Relaxed surfaces of CaBNi3 (Pm-3m)

Miller indices refer to the conventional cell with roughly a = 4.0 Å. A slab's termination, or an adsorbate's site, needn't be the most stable one. Unless it was free, the lattice is the bulk crystal's, which may come from another functional.

A (111) slab (10 B, 10 Ca and 30 Ni atoms), relaxed in r2SCAN:
50
Lattice="5.6174 0 0 0 9.7297 0 0 0 26.4865" pbc="T T F"
Ca 0 3.004 7.791
B 0 0.232 8.017
Ca 2.809 7.726 8.283
Ni 1.634 0.72 8.755
Ni 3.984 0.72 8.755
Ni 2.809 3.054 8.771
Ni 1.485 5.136 9.033
Ni 4.132 5.136 9.033
Ni 0 8.312 8.982
B 0 6.368 9.534
B 2.809 1.657 10.167
Ni 1.218 2.817 10.551
Ni 4.399 2.817 10.551
Ni 2.809 9.448 10.73
Ni 1.318 7.293 10.84
Ni 4.299 7.293 10.84
Ca 0 0.311 10.928
Ni 0 4.92 10.966
Ca 2.809 4.865 11.27
B 2.809 8.02 12.028
B 0 3.251 12.086
Ni 1.308 8.92 13.045
Ni 4.31 8.92 13.045
Ni 0 1.622 13.243
Ca 2.809 1.622 13.243
Ca 0 6.486 13.243
Ni 2.809 6.486 13.243
Ni 1.308 4.052 13.441
Ni 4.31 4.052 13.441
B 0 9.722 14.401
B 2.809 4.952 14.458
Ca 2.809 8.108 15.216
Ni 0 8.053 15.52
Ca 0 2.933 15.558
Ni 1.318 5.68 15.647
Ni 4.299 5.68 15.647
Ni 2.809 3.525 15.757
Ni 1.218 0.426 15.935
Ni 4.399 0.426 15.935
B 2.809 1.586 16.319
B 0 6.604 16.952
Ni 0 4.661 17.505
Ni 1.485 7.837 17.454
Ni 4.132 7.837 17.454
Ni 2.809 0.189 17.715
Ni 1.634 2.523 17.731
Ni 3.984 2.523 17.731
Ca 2.809 5.246 18.204
B 0 3.011 18.47
Ca 0 0.239 18.695

A (111) slab (5 B, 5 Ca and 15 Ni atoms), relaxed in r2SCAN with the first 10 atoms held:
25
Lattice="5.6174 0 0 2.8087 4.8648 0 0 0 25.3399" pbc="T T F"
Ca 0 0 10.95
Ni 2.809 0 10.95
Ni 1.404 2.432 10.95
Ni 4.213 2.432 10.95
B 2.809 1.622 12.097
Ni 1.404 0.811 13.243
Ni 4.213 0.811 13.243
Ni 2.809 3.243 13.243
Ca 5.617 3.243 13.243
B 0 0 14.39
B 0 0 7.837
Ca 2.809 1.622 8.03
Ni 5.617 1.628 8.78
Ni 4.219 4.051 8.78
Ni 7.016 4.051 8.78
B 5.617 3.243 9.867
Ca 2.809 1.622 15.362
Ni 5.617 1.536 15.648
Ni 4.139 4.097 15.648
Ni 7.096 4.097 15.648
B 5.617 3.243 16.777
Ni 2.809 0.174 17.551
Ni 1.555 2.345 17.551
Ni 4.062 2.345 17.551
Ca 0 0 18.275

A (100) slab (3 B, 3 Ca and 9 Ni atoms, net moment 0.9 μB), relaxed in r2SCAN with the first 5 atoms held:
15
Lattice="3.9721 0 0 0 3.9721 0 0 0 24.9503" pbc="T T F"
Ca 0 0 11.482
Ni 1.986 1.986 11.482
Ni 1.986 0 13.468
Ni 0 1.986 13.468
B 1.986 1.986 13.468
Ca 0 0 7.06
Ni 1.986 1.986 7.715
Ni 1.986 0 9.329
Ni 0 1.986 9.329
B 1.986 1.986 9.576
Ca 0 0 15.434
Ni 1.986 1.986 15.463
Ni 1.986 0 17.319
Ni 0 1.986 17.319
B 1.986 1.986 17.499

A (110) slab (8 B, 8 Ca and 24 Ni atoms, net moment 0.1 μB), relaxed in r2SCAN:
40
Lattice="5.6174 0 0 0 7.9443 0 0 0 26.2549" pbc="T T F"
Ni 1.617 5.958 7.898
Ni 4 5.958 7.898
Ca 0 0.192 8.604
Ca 0 3.78 8.604
B 2.809 1.986 8.799
Ni 2.809 0.071 8.998
Ni 2.809 3.901 8.998
B 2.809 5.958 9.349
Ni 1.508 1.986 10.301
Ni 4.11 1.986 10.301
Ni 1.172 5.958 10.342
Ni 4.446 5.958 10.342
B 0 1.986 11.549
Ni 0 0.014 11.589
Ni 0 3.958 11.589
Ca 2.809 4.078 11.749
Ca 2.809 7.838 11.749
B 0 5.958 11.932
Ni 1.386 1.986 12.965
Ni 4.231 1.986 12.965
Ni 1.423 5.958 13.29
Ni 4.195 5.958 13.29
B 2.809 1.986 14.323
Ca 0 0.106 14.506
Ca 0 3.866 14.506
Ni 2.809 3.986 14.665
B 2.809 5.958 14.706
Ni 2.809 7.93 14.665
Ni 1.637 1.986 15.913
Ni 3.98 1.986 15.913
Ni 1.301 5.958 15.954
Ni 4.316 5.958 15.954
B 0 1.986 16.906
Ni 0 4.043 17.257
Ni 0 7.873 17.257
B 0 5.958 17.455
Ca 2.809 4.164 17.65
Ca 2.809 7.752 17.65
Ni 1.192 1.986 18.357
Ni 4.426 1.986 18.357

A (211) slab (14 B, 14 Ca and 42 Ni atoms, net moment 0.7 μB), relaxed in r2SCAN with the first 24 atoms held:
70
Lattice="5.6174 0 0 0 13.7599 0 0 0 26.3713" pbc="T T F"
Ni 1.404 4.587 11.564
Ni 4.213 4.587 11.564
Ni 1.404 11.467 11.564
Ni 4.213 11.467 11.564
Ni 0 0 12.375
Ca 2.809 0 12.375
B 2.809 3.44 12.375
Ni 0 6.88 12.375
Ca 2.809 6.88 12.375
B 2.809 10.32 12.375
Ni 1.404 2.293 13.186
Ni 4.213 2.293 13.186
Ni 1.404 9.173 13.186
Ni 4.213 9.173 13.186
B 0 1.147 13.996
Ca 0 4.587 13.996
Ni 2.809 4.587 13.996
B 0 8.027 13.996
Ca 0 11.467 13.996
Ni 2.809 11.467 13.996
Ni 1.404 0 14.807
Ni 4.213 0 14.807
Ni 1.404 6.88 14.807
Ni 4.213 6.88 14.807
Ca 0 0.1 7.38
Ni 2.809 0.529 7.823
B 0 10.107 7.9
Ca 2.809 11.258 8.364
Ca 2.809 4.981 8.472
Ni 1.424 2.383 8.585
Ni 4.193 2.383 8.585
Ni 1.28 8.932 8.641
Ni 4.337 8.932 8.641
B 2.809 7.811 9.164
Ni 0 11.402 9.236
Ni 0 4.309 9.337
B 2.809 1.224 9.59
Ni 1.546 13.391 9.758
Ni 4.071 13.391 9.758
Ni 1.331 6.872 10.027
Ni 4.287 6.872 10.027
Ni 2.809 2.905 10.52
B 0 5.639 10.731
Ni 2.809 9.215 10.697
B 0 12.709 10.745
Ca 0 2.038 10.783
Ca 0 9.191 10.913
Ca 2.809 9.195 15.45
B 2.809 12.612 15.569
Ca 2.809 2.513 15.691
B 2.809 5.749 15.681
Ni 0 9.103 15.652
Ni 0 1.674 15.873
Ni 1.457 11.504 16.43
Ni 4.16 11.504 16.43
Ni 1.251 5.003 16.557
Ni 4.366 5.003 16.557
B 0 3.419 16.662
Ni 2.809 0.092 17.075
Ni 2.809 7.1 17.131
B 0 10.396 17.235
Ni 1.607 9.421 17.734
Ni 4.011 9.421 17.734
Ni 1.196 2.129 17.937
Ni 4.422 2.129 17.937
Ca 0 7.171 17.886
Ca 0 13.282 18.078
Ni 0 4.103 18.429
B 2.809 1.428 18.456
Ca 2.809 4.392 18.943
